Relaxed structures from a DFT study of interstitial H near the interface of amorphous SiO2 on amorphous InGaZnO4

They can include metastable forms and reference structures, such as a clean host or a free molecule. Learned potentials proposed many of the starting structures, and made any amorphous part.

A periodic cell (Ga40HIn40O300Si70Zn40, charge +1), relaxed in HSE06:
491
Lattice="11 11 0 -11 11 0 0 0 26.3236" pbc="T T T"
O -4.121 4.561 0.008
O 9.629 11.606 0.02
O -4.177 15.6 0.001
Si -1.692 10.098 0.08
O -3.381 9.991 0.15
O -1.264 11.574 0.393
O -4.303 12.935 0.414
O 6.621 12.933 0.395
O 1.519 7.474 0.513
O -6.403 14.778 0.527
O 4.608 14.846 0.528
O 1.598 18.514 0.544
Zn 0.413 5.792 0.623
Zn -2.164 13.18 0.596
Zn 8.625 13.29 0.603
Zn 0.38 16.864 0.644
O 2.162 2.473 0.739
Ga -4.711 11.186 0.715
Ga 6.117 11.197 0.674
O 2.202 13.491 0.727
O -8.807 10.434 0.836
O 2.019 10.431 0.792
In 5.321 5.831 0.884
In -5.586 5.842 0.95
O -1.494 6.032 0.984
O -1.534 17.161 1
O -4.326 7.487 1.124
O 6.505 7.559 1.084
O -1.008 9.067 1.158
O -1.403 20.258 1.237
In -2.348 7.607 1.889
Ga 0.934 8.743 1.898
In -2.551 18.65 1.873
Zn 2.994 3.875 1.991
Zn 2.998 14.889 1.986
Ga 1.241 19.669 2.027
O -1.949 3.145 2.221
O 1.042 4.702 2.192
In -8.999 11.994 2.246
In 1.897 12.004 2.196
O -1.943 14.255 2.182
O 1.047 15.745 2.184
O 6.069 10.754 2.428
O -4.892 10.793 2.479
O 4.324 5.407 2.669
Zn 4.65 9.356 2.737
O 4.359 16.407 2.701
O 2.729 8.462 2.822
Zn -6.259 9.385 2.812
Ga -0.294 3.558 2.876
O -8.09 8.465 2.901
Ga -0.301 14.611 2.873
O -0.027 7.475 3.066
O -10.132 10.213 3.122
O 0.75 10.245 3.142
O 0.112 18.514 3.062
O 6.004 13.818 3.183
O -4.991 13.851 3.185
O 0.421 1.925 3.253
O 3.52 10.933 3.292
O 0.436 12.999 3.297
O -7.404 10.948 3.388
O 3.126 13.536 3.442
O -7.883 13.536 3.457
Zn -3.12 13.512 3.484
Zn 7.858 13.479 3.565
O 8.15 8.526 3.707
O -2.797 8.556 3.666
Zn 3.661 6.993 3.757
Ga -5.429 15.526 3.794
Ga 5.586 15.489 3.81
Zn 3.771 17.969 3.847
O -3.949 5.592 3.939
Zn 0.798 5.893 3.909
Zn -3.527 10.311 3.865
Zn 7.415 10.294 3.861
O -3.967 16.626 3.938
Zn 0.845 16.894 3.93
In 5.028 12.19 4.008
Ga 2.264 9.849 4.146
In -5.89 12.213 4.055
Ga -8.675 9.906 4.245
O -5.775 8.204 4.339
O 5.147 8.19 4.273
O 8.576 11.807 4.272
O -2.414 11.86 4.251
O -0.619 4.484 4.496
O -0.613 15.526 4.505
In -0.335 0.603 4.67
In -0.335 11.623 4.668
In -1 19.148 4.723
In -1.004 8.178 4.775
O 2.427 6.117 4.929
Zn -4.094 7.385 4.896
Zn 6.854 7.391 4.925
O 2.466 17.123 4.956
O 6.136 10.863 5.234
Ga -8.392 13.199 5.208
Ga 2.579 13.21 5.183
O -4.78 10.883 5.284
In -2.555 4.934 5.393
O -9.216 11.547 5.407
O 1.772 11.557 5.383
In -2.565 15.936 5.382
O -6.222 15.568 5.456
O 4.792 15.568 5.469
O 7.337 14.146 5.576
O -3.68 14.159 5.586
O -8.303 9.001 5.749
O 2.658 9.011 5.697
O -0.425 9.845 5.738
O -0.398 20.812 5.691
O -2.358 6.948 5.828
O -2.341 17.944 5.83
O -6.701 12.878 5.922
O 4.279 12.881 5.902
Zn -5.874 9.314 6.037
Zn 5.052 9.303 5.977
O 0.22 7.009 6.092
O 0.231 18.009 6.078
O -0.849 1.851 6.313
O 1.896 3.555 6.268
Ga 3.171 4.981 6.29
O -0.86 12.859 6.322
O 1.89 14.562 6.265
Ga 3.183 15.968 6.316
Zn -0.096 3.649 6.362
In -3.034 12.257 6.381
In 7.977 12.258 6.39
Zn -0.104 14.655 6.356
Ga 1.916 7.533 6.522
Ga 1.921 18.52 6.537
Ga -5.336 14.523 6.75
Ga 5.664 14.512 6.755
O -4.718 7.944 7.011
O 6.264 7.943 6.953
In 2.015 10.486 7.249
O -1.516 4.782 7.286
In -8.951 10.474 7.295
O -1.528 15.78 7.285
O 3.028 6.388 7.442
O 8.217 10.493 7.413
Ga -0.956 6.627 7.502
O -2.797 10.52 7.484
O 3.028 17.376 7.468
Ga -0.967 17.627 7.476
Zn -0.932 9.826 7.617
O 4.261 10.146 7.568
O -6.716 10.156 7.598
Ga 4.52 11.967 7.647
O -4.84 12.843 7.618
O 6.155 12.824 7.601
Zn -0.917 20.803 7.571
O -4.375 4.896 7.667
Ga -6.463 11.976 7.695
O -4.385 15.912 7.673
Ga 7.558 8.847 7.89
Ga -3.435 8.857 7.94
O -6.984 14.895 7.908
O 4.018 14.883 7.908
O 1.604 8.62 8.168
O -8.235 12.272 8.17
O 2.758 12.265 8.155
O 1.6 19.612 8.186
O -1.744 8.121 8.268
O -1.753 19.122 8.252
Zn -0.61 1.645 8.36
Zn -5.273 6.626 8.419
Zn 5.715 6.625 8.397
O -10.663 10.969 8.444
Zn -0.613 12.656 8.362
O 8.509 13.221 8.445
Ga 2.416 3.029 8.47
O 0.344 10.983 8.461
O -2.49 13.231 8.456
Ga 2.41 14.017 8.467
Ga -3.016 4.021 8.613
Ga -3.017 15.031 8.609
O 0.578 3.255 8.742
O 0.578 14.262 8.744
O 0.396 6.154 8.772
O 0.387 17.163 8.76
In 2.31 6.976 9.4
Ga -4.164 12.489 9.416
Ga 6.808 12.483 9.412
In 2.307 17.968 9.414
O -6.634 7.646 9.52
O 4.37 7.643 9.498
O -4.126 9.123 9.638
O 6.866 9.134 9.586
Ga -0.2 4.684 9.659
In 4.765 9.622 9.72
O -5.952 11.721 9.69
O 5.033 11.717 9.67
Ga -0.203 15.695 9.652
In -6.22 9.621 9.762
Zn -6.153 15.089 9.842
Zn 4.839 15.085 9.846
O -2.035 4.9 9.923
O -4.357 14.31 9.935
O 6.637 14.303 9.926
O -2.036 15.903 9.925
Zn 0.936 9.655 10.001
Zn 0.923 20.643 10.003
O -7.866 14.02 10.26
O 3.13 14.013 10.257
O -4.696 6.125 10.431
O -4.696 17.132 10.431
O 3.504 5.563 10.568
O 3.507 16.554 10.575
O 2.869 10.126 10.748
O -8.133 10.131 10.753
O 10.308 10.358 10.85
O 7.671 11.72 10.836
In -2.633 9.695 10.942
In 8.356 9.687 10.908
O -0.682 10.357 10.86
O -3.322 11.725 10.853
In -7.839 12.126 11.023
In 3.162 12.121 11.019
O 1.397 7.997 11.09
O 1.397 18.998 11.096
Ga -3.053 5.838 11.219
Ga -3.055 16.838 11.217
O 0.544 4.974 11.325
Ga -6.209 6.734 11.325
Ga 4.791 6.734 11.32
O 0.544 15.979 11.319
O -1.222 2.506 11.438
O -1.219 13.51 11.444
Zn 2.38 4.29 11.528
Zn 2.374 15.281 11.527
O -2.016 7.275 11.681
O -2.012 18.274 11.673
In 7.752 13.648 11.822
In -3.245 13.655 11.831
Ga -0.405 0.897 11.859
Ga -0.403 11.902 11.864
O 1.292 1.588 11.998
O 1.296 12.59 11.997
O -6.237 8.492 12.066
O 4.757 8.486 12.06
O 5.73 13.496 12.346
In 0.139 6.909 12.351
O -5.268 13.502 12.358
In 0.14 17.907 12.352
Zn -0.423 3.838 12.618
O -3.391 4.629 12.569
Zn -0.42 14.842 12.618
O -3.389 15.636 12.576
In -8.295 8.913 12.74
In 2.704 8.911 12.736
O -3.418 9.482 12.843
O 7.577 9.478 12.813
O 4.576 5.711 13.075
O -7.379 12.143 13.084
O 3.623 12.138 13.081
O 4.581 16.713 13.077
O 2.2 6.857 13.384
O -1.062 11.041 13.422
O 9.938 11.038 13.418
O 2.205 17.859 13.382
O 2.468 4.171 13.459
Ga -5.239 9.198 13.544
Ga 5.76 9.195 13.53
Si 5.137 12.542 13.543
O 2.473 15.172 13.458
Zn -2.485 18.895 13.537
O -0.758 5.497 13.648
Zn -2.485 7.89 13.551
Si -5.866 12.546 13.552
O -0.59 8.38 13.7
O -5.063 11.136 13.673
O 5.941 11.131 13.659
O -0.745 16.496 13.655
O -0.591 19.38 13.697
O -9.626 10.124 13.76
O 1.375 10.123 13.759
Zn -3.083 11.197 13.782
Zn 7.919 11.191 13.759
Si 3.128 5.623 13.898
In -5.025 15.232 13.894
In 5.978 15.23 13.893
Si 3.131 16.624 13.896
In 1.92 2.068 14.006
O -2.759 13.094 14.008
In 1.922 13.067 14.004
O 8.241 13.09 14.002
O -0.13 2.685 14.148
O -0.127 13.687 14.15
Si -0.157 9.87 14.152
Si -0.158 20.868 14.15
O -4.339 7.772 14.426
O 6.669 7.779 14.42
O -6.915 9.22 14.519
O 4.087 9.218 14.513
O 5.149 13.546 14.777
O -5.861 13.553 14.785
Si -1.522 2.541 14.973
Si -1.519 13.545 14.976
Si -1.238 5.446 15.188
Si -1.234 16.447 15.193
O -2.34 6.637 15.416
O -2.335 17.64 15.41
O -1.905 4.018 15.53
O -4.638 5.309 15.526
O 3.421 5.641 15.486
O -1.903 15.02 15.533
O -4.639 16.317 15.522
O 3.42 16.647 15.485
Si -3.987 6.733 15.635
Si -3.981 17.737 15.628
O -0.643 10.015 15.71
O -0.645 21.013 15.707
O -8.897 12.995 15.977
O 2.112 12.997 15.972
O 0.04 5.678 16.128
Si -6.942 9.689 16.085
Si 4.063 9.694 16.077
O 0.035 16.677 16.145
O -1.272 1.537 16.209
O -1.271 12.54 16.21
O -5.622 10.597 16.284
O 5.375 10.615 16.266
O -8.256 10.504 16.52
O 2.748 10.504 16.516
O -3.108 10.778 16.474
O 7.89 10.779 16.468
Si 9.499 11.001 16.649
Si -1.499 11.004 16.653
Si 3.589 5.124 17.016
Si 3.589 16.121 17.011
O -4.335 7.391 17.065
O 6.675 7.394 17.058
O -6.766 8.452 17.092
O 4.251 8.463 17.09
Si -8.536 11.989 17.147
Si 2.47 11.989 17.143
O -6.622 14.74 17.078
O 4.382 14.739 17.058
Si -4.496 11.191 17.25
Si 6.502 11.197 17.238
O -4.698 12.787 17.404
O 6.307 12.793 17.406
O 2.09 4.975 17.635
Si 0.568 5.514 17.629
O 2.093 15.958 17.631
Si 0.576 16.511 17.642
Si -5.734 7.495 17.877
Si 5.277 7.496 17.87
Si -6.051 13.522 17.941
Si 4.95 13.53 17.933
O 4.459 6.117 17.959
O -7.221 12.411 18.011
O 3.785 12.414 18.007
O 4.454 17.111 17.963
O -1.08 10.762 18.181
O 9.919 10.751 18.177
O -9.737 11.917 18.227
O 1.269 11.92 18.22
O 0.522 6.997 18.281
O 0.559 18.002 18.28
O -0.418 4.539 18.474
O -0.406 15.553 18.509
O -4.549 10.537 18.729
O 6.442 10.532 18.711
Si -0.092 0.703 19.041
Si -0.082 11.708 19.043
O -0.943 2.061 19.268
O -5.277 8.084 19.326
O 5.737 8.074 19.322
O -0.916 13.072 19.283
O -5.663 14.075 19.42
O 5.328 14.103 19.407
O 2.561 8.118 19.582
O 2.584 19.117 19.613
Si -0.676 3.569 19.735
Si 1.126 7.38 19.712
Si 1.144 18.384 19.718
Si -0.673 14.579 19.768
Si -5.151 9.609 19.895
Si 5.848 9.604 19.879
O 4.324 9.946 20.321
O -6.674 9.967 20.336
O 3.101 3.971 20.457
O 1.342 6.017 20.543
O 0.145 8.384 20.512
O -10.754 11.034 20.465
O 0.26 11.025 20.456
O 3.083 14.978 20.454
O 0.15 19.395 20.492
O 1.339 17.032 20.564
O 0.632 3.502 20.666
O -1.892 4.108 20.686
O 0.618 14.53 20.724
Si -6.316 14.819 20.672
Si 4.669 14.85 20.654
O -1.915 15.097 20.697
Si 3.3 8.82 20.844
O 5.201 16.369 20.849
O 5.228 5.335 20.869
Si -7.687 8.836 20.871
Si 1.749 4.561 21.072
Si 1.751 15.581 21.105
O -4.289 9.787 21.241
O 6.713 9.81 21.22
Si 0.592 9.72 21.324
Si 0.587 20.722 21.319
O 3.989 7.633 21.721
O -8.847 9.59 21.713
O 2.163 9.583 21.699
O -6.966 7.676 21.76
O -6.04 13.981 22.023
O 4.959 14.015 22.006
Si -6.012 6.409 22.063
Si 4.945 6.381 22.061
Si -2.178 3.969 22.267
Si -2.21 14.951 22.279
O -4.528 6.926 22.391
O 6.396 6.948 22.438
O -3.462 13.979 22.535
O 7.536 14.045 22.531
O 1.847 4.701 22.672
O -0.183 9.819 22.716
O 1.901 15.756 22.698
O -0.221 20.791 22.703
O -2.115 8.043 22.827
Si -4.257 10.355 22.771
Si 6.699 10.368 22.751
O -2.157 18.986 22.775
O -4.952 11.809 22.913
O 6.076 11.853 22.884
O -0.856 3.404 23.017
O -2.447 5.415 23.009
Si -4.902 13.408 23.003
Si 6.1 13.45 22.98
O -0.868 14.469 23.034
O -2.551 16.384 23.013
O 8.28 10.549 23.117
O -2.679 10.605 23.085
Si -3.158 6.882 23.191
Si -3.216 17.854 23.202
O 4.29 5.542 23.315
Si 9.38 9.404 23.349
O 4.357 16.573 23.331
Si -1.579 9.476 23.397
O -4.898 9.324 23.811
O 5.964 9.367 23.754
Si 2.838 5.049 23.874
Si 2.912 16.065 23.898
O -5.235 13.903 24.515
O 5.76 13.933 24.495
Si -0.474 3.449 24.589
Si -0.484 14.517 24.607
O 2.274 6.338 24.692
O 2.85 3.682 24.771
O -3.437 6.921 24.799
O 2.942 14.686 24.765
O 2.369 17.341 24.758
O -3.473 17.956 24.811
O 0.625 2.29 24.934
O 0.67 13.431 24.891
O -1.36 20.314 24.95
O 2.727 9.081 25.042
O -1.321 9.417 24.981
O -8.159 9.091 25.071
O -8.079 11.912 25.096
O 2.863 11.914 25.078
O -0.125 4.918 25.185
O -0.17 16.01 25.206
O -1.915 3.189 25.322
O -1.918 14.246 25.35
Si 2.196 2.349 25.448
Si 2.198 13.384 25.429
In 6.037 8.471 25.542
In -2.318 5.312 25.607
In -4.797 8.473 25.626
H -0.655 0.877 25.748
Si 2.669 7.57 25.663
In -2.348 16.327 25.663
Si 2.781 18.584 25.707
Si -7.818 10.483 25.876
Si 3.032 10.476 25.853
O 4.233 7.272 26.1
Si -5.078 14.241 26.085
Si 5.894 14.277 26.061
O -6.669 7.305 26.184
O 7.447 10.125 26.237
Si 9.088 10.028 26.276
O 4.634 10.326 26.312
O -6.213 10.356 26.3

A periodic cell (Ga40HIn40O300Si70Zn40, charge -1), relaxed in HSE06:
491
Lattice="11 11 0 -11 11 0 0 0 26.3236" pbc="T T T"
O -4.185 4.537 0.011
O -4.137 15.51 0.006
O 7.533 9.954 0.148
Si 9.214 10.048 0.064
Si -1.484 10.105 0.097
O 4.704 10.313 0.05
O 9.659 11.532 0.305
O -4.228 12.832 0.321
O -3.119 9.904 0.38
O -1.047 11.592 0.358
O 6.672 12.886 0.396
Zn -2.102 13.121 0.496
Zn 8.8 13.155 0.549
O 1.476 18.456 0.532
Zn 0.406 5.869 0.623
O 1.625 7.457 0.572
O -6.351 14.689 0.567
O 4.591 14.73 0.556
Zn 0.396 16.78 0.597
O 2.088 2.533 0.713
O -5.819 9.933 0.671
O -9.394 10.367 0.723
Ga 6.219 11.155 0.721
O 2.105 13.483 0.723
O 2.09 10.422 0.84
In -5.629 5.783 0.931
In 5.403 5.755 0.917
Ga -4.464 11.102 0.947
O -1.506 17.004 1.027
O -1.476 6.154 1.089
O -4.284 7.353 1.122
O 6.667 7.41 1.113
O -0.778 9.063 1.139
O -1.112 20.048 1.171
Zn 2.994 3.892 1.945
In -2.36 7.805 1.854
Ga 1.002 8.764 1.934
Ga 0.827 19.788 1.866
Zn 2.957 14.866 1.968
In -2.395 18.547 1.964
O -1.945 3.208 2.149
In -9.173 11.983 2.105
O -1.942 14.098 2.149
O 1.039 4.756 2.194
In 1.865 12.011 2.221
O 1.008 15.717 2.197
Zn -6.554 9.27 2.315
O 6.048 10.792 2.49
O 4.317 5.445 2.674
O -4.396 11.439 2.721
O 4.278 16.38 2.666
O -8.386 8.468 2.788
Zn 4.612 9.413 2.765
Ga -0.321 3.625 2.853
O 2.736 8.512 2.875
Ga -0.357 14.589 2.881
O 0.002 7.557 3.139
O -7.465 10.924 3.059
O -0.114 18.512 3.075
O -10.277 10.277 3.18
O 0.76 10.309 3.169
Zn -3.224 13.186 3.242
O 6.001 13.832 3.197
O -4.966 14.017 3.23
O 0.445 2.026 3.304
O -7.898 13.513 3.344
O 3.505 10.97 3.36
O 0.447 13.03 3.389
O 3.126 13.555 3.447
Zn 7.871 13.512 3.472
O 8.167 8.591 3.707
O -2.84 8.727 3.66
Zn 3.618 18.002 3.667
Zn 3.661 7.019 3.767
In -6.045 12.321 3.774
Ga 5.524 15.499 3.785
Ga -5.406 15.645 3.845
O -4.008 5.586 3.881
Zn 0.778 5.938 3.891
Zn 7.41 10.339 3.87
O -3.925 16.733 3.927
Zn 0.769 16.939 3.866
O -5.878 8.227 4.033
In 5.03 12.217 4.03
Ga -8.686 9.902 4.088
Ga 2.238 9.899 4.211
Zn -3.705 10.379 4.244
O 5.138 8.239 4.293
O 8.58 11.861 4.262
O -0.674 4.549 4.477
O -2.454 11.886 4.522
O -0.666 15.551 4.489
In -0.318 0.63 4.657
Zn -4.181 7.419 4.653
In -0.348 11.642 4.732
In -1.063 8.22 4.797
In -1.03 19.235 4.803
O 2.383 6.202 4.945
Zn 6.851 7.461 4.926
O 2.404 17.168 4.903
Ga -8.431 13.272 5.105
Ga 2.559 13.241 5.179
O -5.34 10.889 5.333
O 6.158 10.913 5.284
O -9.11 11.559 5.311
In -2.613 5 5.37
O 1.781 11.588 5.432
In -2.583 15.974 5.37
O 4.814 4.817 5.505
O 4.766 15.601 5.46
O -8.287 9.021 5.647
O 7.312 14.191 5.6
O -2.488 7.02 5.733
O 2.651 9.038 5.746
O -6.625 13.159 5.695
O -0.297 9.832 5.757
O -3.743 14.284 5.789
O -0.361 20.876 5.775
Zn -6.151 9.081 5.885
O 4.266 12.928 5.922
O -2.366 17.994 5.881
Zn 5.035 9.338 5.99
O 1.869 3.624 6.137
O 0.148 7.033 6.14
O 0.211 18.05 6.091
O -0.828 1.89 6.294
Zn -0.114 3.706 6.286
Ga 3.142 5.036 6.283
O 1.89 14.611 6.255
Zn -0.093 14.748 6.344
Ga 3.152 16.022 6.255
In 7.965 12.292 6.363
O -0.745 12.929 6.386
Ga 1.857 7.56 6.513
Ga 1.905 18.57 6.493
In -2.901 12.485 6.551
Ga 5.644 14.531 6.741
Ga -5.393 14.6 6.756
O -4.842 7.908 6.889
Ga -6.272 11.772 6.939
O 6.257 7.998 6.972
O -2.844 10.449 7.112
In -8.942 10.526 7.248
O -1.545 4.833 7.269
In 1.974 10.508 7.28
O -1.533 15.835 7.297
O 8.234 10.549 7.442
O 3.025 17.423 7.418
O 2.94 6.415 7.461
Ga -0.993 17.676 7.485
Ga -0.965 6.648 7.574
Zn -0.993 9.865 7.577
O -6.719 10.089 7.573
O 4.243 10.174 7.585
O 6.141 12.841 7.614
Zn -0.895 20.875 7.647
O -4.399 4.913 7.681
Ga -3.524 8.86 7.745
Ga 4.502 11.992 7.651
O -4.895 12.745 7.681
O -7.999 12.285 7.833
O -4.459 15.954 7.807
Ga 7.566 8.898 7.883
O 4.021 14.925 7.922
O -7.018 14.955 7.87
O 1.619 19.655 8.143
O -1.833 8.15 8.218
O 1.571 8.646 8.215
O 2.743 12.289 8.194
Zn -0.592 1.699 8.315
O -1.748 19.182 8.289
Ga 2.503 2.909 8.431
Zn -5.322 6.627 8.353
Zn 5.735 6.679 8.428
Zn -0.543 12.736 8.426
O 8.518 13.242 8.419
O -10.595 11.048 8.469
O 0.282 10.996 8.473
O -2.43 13.306 8.476
Ga 2.442 14.058 8.489
Ga -3.012 4.037 8.581
Ga -3.052 15.046 8.631
O 0.654 3.251 8.703
O 0.353 6.18 8.847
O 0.624 14.321 8.786
O 0.368 17.211 8.773
In 2.304 6.977 9.409
Ga 6.813 12.491 9.397
In 2.3 17.988 9.383
O -6.635 7.648 9.507
O 4.362 7.645 9.52
O -4.162 9.217 9.453
Ga -4.478 12.464 9.52
O 6.855 9.148 9.582
Ga -0.165 4.638 9.658
In -6.294 9.643 9.661
In 4.752 9.63 9.706
O 5.035 11.724 9.688
Ga -0.215 15.737 9.652
Zn -6.188 15.141 9.777
Zn 4.867 15.106 9.837
O -2.01 4.851 9.92
O -4.425 14.298 9.949
O 6.656 14.307 9.929
Zn 0.913 9.628 9.991
O -2.05 15.891 9.956
Zn 0.95 20.661 10.01
O -6.02 11.621 10.088
O -7.861 13.951 10.228
O 3.165 14.024 10.282
O -4.689 6.13 10.427
O -4.676 17.181 10.479
O 3.514 5.545 10.575
O 3.498 16.573 10.558
In -2.69 9.741 10.786
O -8.209 10.104 10.786
O 2.867 10.121 10.755
O 10.316 10.352 10.844
O 7.687 11.722 10.815
O -3.309 11.77 10.761
In 8.361 9.685 10.886
O -0.707 10.323 10.859
In 3.184 12.118 11.011
O 1.405 7.984 11.111
In -7.8 12.09 11.131
O 1.382 18.966 11.085
Ga -3.044 5.803 11.195
Ga -3.046 16.853 11.243
O 0.567 4.929 11.331
Ga -6.207 6.74 11.304
Ga 4.792 6.727 11.346
O 0.541 15.975 11.326
O -1.193 2.485 11.449
O -1.194 13.482 11.442
Zn 2.397 4.229 11.502
Zn 2.382 15.3 11.518
O -1.981 7.214 11.652
O -1.993 18.282 11.682
In 7.774 13.644 11.801
In -3.225 13.668 11.775
Ga -0.376 0.879 11.866
Ga -0.391 11.867 11.852
O 1.308 12.548 11.996
O 1.317 1.581 12.051
O -6.254 8.461 12.087
O 4.751 8.475 12.088
In 0.14 6.873 12.34
O -5.225 13.477 12.413
O 5.76 13.482 12.351
In 0.143 17.893 12.357
Zn -0.405 3.816 12.634
O -3.374 4.613 12.565
Zn -0.406 14.819 12.614
O -3.369 15.624 12.578
In -8.299 8.89 12.725
In 2.703 8.897 12.735
O -3.449 9.48 12.695
O 7.576 9.481 12.793
O 4.595 5.695 13.087
O 3.644 12.139 13.082
O 4.585 16.693 13.066
O -7.351 12.135 13.188
O 2.494 4.146 13.447
O 2.212 6.834 13.389
Zn -2.487 7.923 13.447
O -1.048 11.017 13.419
O 9.956 11.017 13.421
O 2.207 17.844 13.391
Ga -5.235 9.194 13.524
Ga 5.766 9.195 13.538
Si 5.157 12.541 13.55
O 2.472 15.164 13.453
Zn -2.476 18.911 13.534
Si -5.822 12.53 13.615
O -0.756 16.475 13.648
O -0.747 5.474 13.659
O -0.599 8.356 13.684
O -5.023 11.112 13.726
O 5.954 11.126 13.685
Zn -3.057 11.184 13.652
Zn 7.934 11.189 13.729
O -0.586 19.36 13.722
O -9.613 10.09 13.782
O 1.378 10.087 13.784
Si 3.142 5.601 13.896
In -4.992 15.212 13.9
In 5.998 15.233 13.886
Si 3.142 16.61 13.893
O -2.735 13.073 13.972
In 1.937 13.059 13.991
O 8.26 13.077 14.002
In 1.935 2.078 14.051
O -0.117 2.677 14.178
Si -0.16 9.837 14.154
O -0.11 13.669 14.153
Si -0.146 20.849 14.165
O -4.251 7.827 14.421
O 6.707 7.792 14.434
O -6.887 9.21 14.537
O 4.103 9.219 14.531
O -5.795 13.541 14.842
O 5.175 13.553 14.78
Si -1.517 2.531 14.986
Si -1.512 13.512 14.96
Si -1.228 5.433 15.2
Si -1.228 16.417 15.19
O -2.318 17.612 15.439
O -1.909 4.007 15.539
O -4.636 5.362 15.492
O 3.423 5.61 15.488
O -2.305 6.628 15.463
O -1.898 14.988 15.526
O -4.639 16.326 15.52
O 3.44 16.632 15.482
Si -3.944 6.764 15.631
Si -3.961 17.735 15.637
O -0.666 9.975 15.704
O -0.641 21.004 15.718
O -8.894 13.01 16.023
O 2.164 13.006 15.958
O 0.066 5.634 16.13
Si -6.924 9.685 16.099
Si 4.077 9.694 16.093
O 0.063 16.637 16.118
O -1.274 1.525 16.223
O -1.276 12.501 16.193
O -5.612 10.591 16.342
O 5.386 10.615 16.302
O -8.241 10.509 16.515
O 2.765 10.51 16.529
O 7.897 10.761 16.507
O -3.103 10.739 16.57
Si -1.497 10.971 16.662
Si 9.504 10.989 16.665
Si 3.603 5.106 17.019
Si 3.62 16.119 17.01
O -4.328 7.42 17.056
O 6.685 7.394 17.066
O -6.772 8.449 17.115
O 4.255 8.457 17.1
Si 2.503 12.005 17.138
O -6.604 14.726 17.09
O 4.422 14.741 17.066
Si -8.521 11.98 17.168
Si -4.488 11.172 17.319
Si 6.515 11.191 17.275
O 6.332 12.789 17.441
O -4.68 12.773 17.457
O 2.109 4.958 17.65
Si 0.584 5.487 17.635
O 2.122 15.958 17.628
Si 0.598 16.486 17.618
Si -5.718 7.502 17.884
Si 5.285 7.49 17.875
O 4.473 6.108 17.953
O -7.208 12.4 18.034
O 3.808 12.425 18.019
Si -6.04 13.513 17.964
Si 4.976 13.537 17.957
O 4.485 17.107 17.964
O -1.018 10.73 18.174
O 9.937 10.734 18.189
O 1.294 11.957 18.204
O 0.53 6.976 18.276
O -9.715 11.885 18.251
O 0.544 17.973 18.262
O -0.399 4.518 18.485
O -0.381 15.513 18.467
O -4.564 10.54 18.809
O 6.452 10.53 18.75
Si -0.045 11.701 19.028
Si -0.078 0.687 19.054
O -0.919 2.048 19.264
O -5.266 8.072 19.342
O 5.738 8.066 19.328
O -0.906 13.046 19.266
O -5.678 14.079 19.441
O 5.338 14.117 19.431
O 2.56 8.091 19.587
O 2.549 19.093 19.604
Si 1.117 7.367 19.712
Si -0.645 14.554 19.738
Si 1.104 18.369 19.707
Si -0.684 3.556 19.75
Si 5.837 9.592 19.903
Si -5.165 9.585 19.957
O 4.302 9.938 20.303
O -6.702 9.92 20.368
O 0.318 11.031 20.438
O 3.075 3.979 20.471
O 0.134 8.392 20.481
O -10.754 11.028 20.482
O 3.12 15.081 20.455
O 0.104 19.395 20.452
O -1.942 4.069 20.645
O 1.312 6.017 20.566
O -1.895 15.077 20.642
O 1.272 17.031 20.583
O 0.605 3.51 20.711
O 0.663 14.506 20.675
Si -6.34 14.83 20.684
Si 4.694 14.867 20.689
Si 3.295 8.805 20.845
O 5.212 5.345 20.854
Si -7.728 8.791 20.878
O 5.3 16.354 20.924
Si 1.728 4.566 21.109
Si 1.749 15.591 21.106
O -4.334 9.741 21.325
Si 0.592 9.715 21.309
O 6.666 9.765 21.265
Si 0.547 20.695 21.319
O 4.005 7.64 21.727
O -8.889 9.538 21.722
O 2.154 9.552 21.706
O -7.035 7.609 21.751
O -6.064 13.999 22.035
O 4.916 13.985 22.022
Si -6.024 6.402 22.114
Si 4.961 6.386 22.059
Si -2.258 3.998 22.232
Si -2.204 14.942 22.224
O 6.415 6.943 22.421
O -4.618 7.048 22.509
O -3.478 14 22.486
O 7.493 14.022 22.512
O 1.862 4.726 22.703
O -0.211 9.831 22.675
O 1.882 15.726 22.702
O -0.261 20.759 22.691
Si -4.268 10.365 22.841
Si 6.695 10.351 22.79
O -2.179 19.009 22.789
O -2.577 5.459 22.862
O -2.151 8.063 22.859
O -4.955 11.826 22.874
O 6.029 11.82 22.883
O -2.508 16.389 22.922
O -0.925 3.519 23.008
Si -4.906 13.42 22.991
Si 6.07 13.419 22.993
O -0.861 14.433 22.959
O -2.682 10.624 23.119
O 8.278 10.585 23.092
Si -3.201 6.905 23.232
Si -3.195 17.834 23.182
O 4.322 5.545 23.311
O 4.332 16.536 23.349
Si 9.347 9.425 23.387
Si -1.582 9.486 23.406
Si 2.882 5.051 23.894
O 6.045 9.349 23.85
Si 2.887 16.033 23.916
O -4.883 9.423 23.97
O -5.224 13.9 24.502
O 5.744 13.881 24.512
Si -0.469 14.467 24.532
Si -0.54 3.575 24.58
H -10.263 10.487 24.641
O 2.345 6.331 24.737
O 0.619 2.489 24.844
O 2.931 3.684 24.777
O -3.427 6.915 24.842
O 0.688 13.378 24.804
O 2.932 14.654 24.777
O 2.345 17.295 24.779
O -3.446 17.863 24.792
O -1.232 9.436 24.971
O -1.431 20.322 24.975
O -8.275 9.038 25.102
O 2.811 9.062 25.097
O -8.293 11.89 25.132
O 2.906 11.892 25.122
O -0.214 5.056 25.188
O -0.162 15.951 25.152
O -1.953 3.283 25.346
O -1.908 14.19 25.26
Si 2.133 2.406 25.419
Si -9.058 10.448 25.442
Si 2.188 13.346 25.429
In 6.182 8.408 25.629
Si 2.766 7.55 25.721
In -2.333 16.263 25.663
In -2.368 5.353 25.791
In -4.84 8.503 25.765
Si 2.701 18.544 25.757
Si 3.112 10.46 25.907
O 4.331 7.241 26.15
Si -5.042 14.153 26.089
Si 5.897 14.201 26.087
O -6.759 7.266 26.264
